Relaxed surfaces of KMo6N9 (P-62m)

Miller indices refer to the conventional cell with roughly a = 4.9 Å, c = 9.7 Å. A slab's termination, or an adsorbate's site, needn't be the most stable one. Unless it was free, the lattice is the bulk crystal's, which may come from another functional.

A (0001) slab (4 K, 24 Mo and 36 N atoms), relaxed in r2SCAN:
64
Lattice="4.9877 0 0 0 8.6389 0 0 0 34.9805" pbc="T T F"
K 4.983 0 8.059
N 1.669 0 10.056
N 4.159 1.442 10.055
N 1.662 2.878 10.054
N 4.156 4.319 10.051
N 1.662 5.761 10.054
N 4.159 7.197 10.055
Mo 3.326 0 11.233
Mo 0.836 1.436 11.223
Mo 3.321 2.872 11.181
Mo 0.824 4.319 11.152
Mo 3.321 5.767 11.181
Mo 0.836 7.203 11.223
N 1.665 0 12.641
N 4.157 1.441 12.638
N 1.662 2.881 12.633
N 4.151 4.319 12.627
N 1.662 5.758 12.633
N 4.157 7.198 12.638
Mo 3.325 0 14.086
Mo 0.833 1.444 14.08
Mo 3.325 2.881 14.061
Mo 0.828 4.319 14.054
Mo 3.325 5.757 14.061
Mo 0.833 7.195 14.08
N 1.659 0 15.227
N 4.156 1.441 15.221
N 1.665 2.882 15.21
N 4.161 4.319 15.205
N 1.665 5.757 15.21
N 4.156 7.198 15.221
K 0 0 17.5
K 2.494 4.319 17.481
N 1.667 0 19.775
N 4.158 1.437 19.77
N 1.662 2.878 19.759
N 4.153 4.319 19.754
N 1.662 5.76 19.759
N 4.158 7.202 19.77
Mo 3.322 0 20.927
Mo 0.831 1.438 20.919
Mo 3.327 2.875 20.9
Mo 0.831 4.319 20.895
Mo 3.327 5.764 20.9
Mo 0.831 7.201 20.919
N 4.155 1.439 22.348
N 1.663 2.878 22.343
N 4.159 4.319 22.339
N 1.663 5.761 22.343
N 4.155 7.2 22.348
N 1.657 0 22.353
Mo 0.832 4.319 23.747
Mo 3.318 0 23.828
Mo 0.827 1.448 23.799
Mo 3.33 2.884 23.757
Mo 3.33 5.755 23.757
Mo 0.827 7.191 23.799
N 1.662 0 24.93
N 4.156 1.441 24.926
N 1.665 2.878 24.925
N 4.163 4.319 24.925
N 1.665 5.761 24.925
N 4.156 7.198 24.926
K 2.49 4.319 26.922

A (0001) slab (2 K, 12 Mo and 18 N atoms), relaxed in r2SCAN with the first 13 atoms held:
32
Lattice="4.9877 0 0 -2.4938 4.3195 0 0 0 32.7065" pbc="T T F"
N 1.662 0 12.635
N -0.831 1.439 12.635
N 1.663 2.88 12.635
Mo 3.324 0 14.071
Mo 0.832 1.441 14.071
Mo -1.662 2.879 14.071
N 1.662 0 15.216
N -0.831 1.44 15.216
N 1.663 2.88 15.216
K 0 0 17.49
N 1.662 0 19.764
N -0.831 1.44 19.764
N 1.663 2.88 19.764
K 0 0 8.097
N 1.671 0 10.038
N -0.836 1.447 10.038
N 1.658 2.872 10.038
Mo 3.323 0 11.218
Mo 0.832 1.441 11.218
Mo -1.662 2.878 11.218
Mo 3.324 0 20.907
Mo 0.832 1.441 20.907
Mo -1.662 2.878 20.907
N 1.662 0 22.335
N -0.831 1.439 22.335
N 1.663 2.88 22.335
Mo 3.326 0 23.792
Mo 0.831 1.439 23.792
Mo -1.663 2.88 23.792
N 1.662 0 24.902
N -0.831 1.439 24.902
N 1.663 2.88 24.902
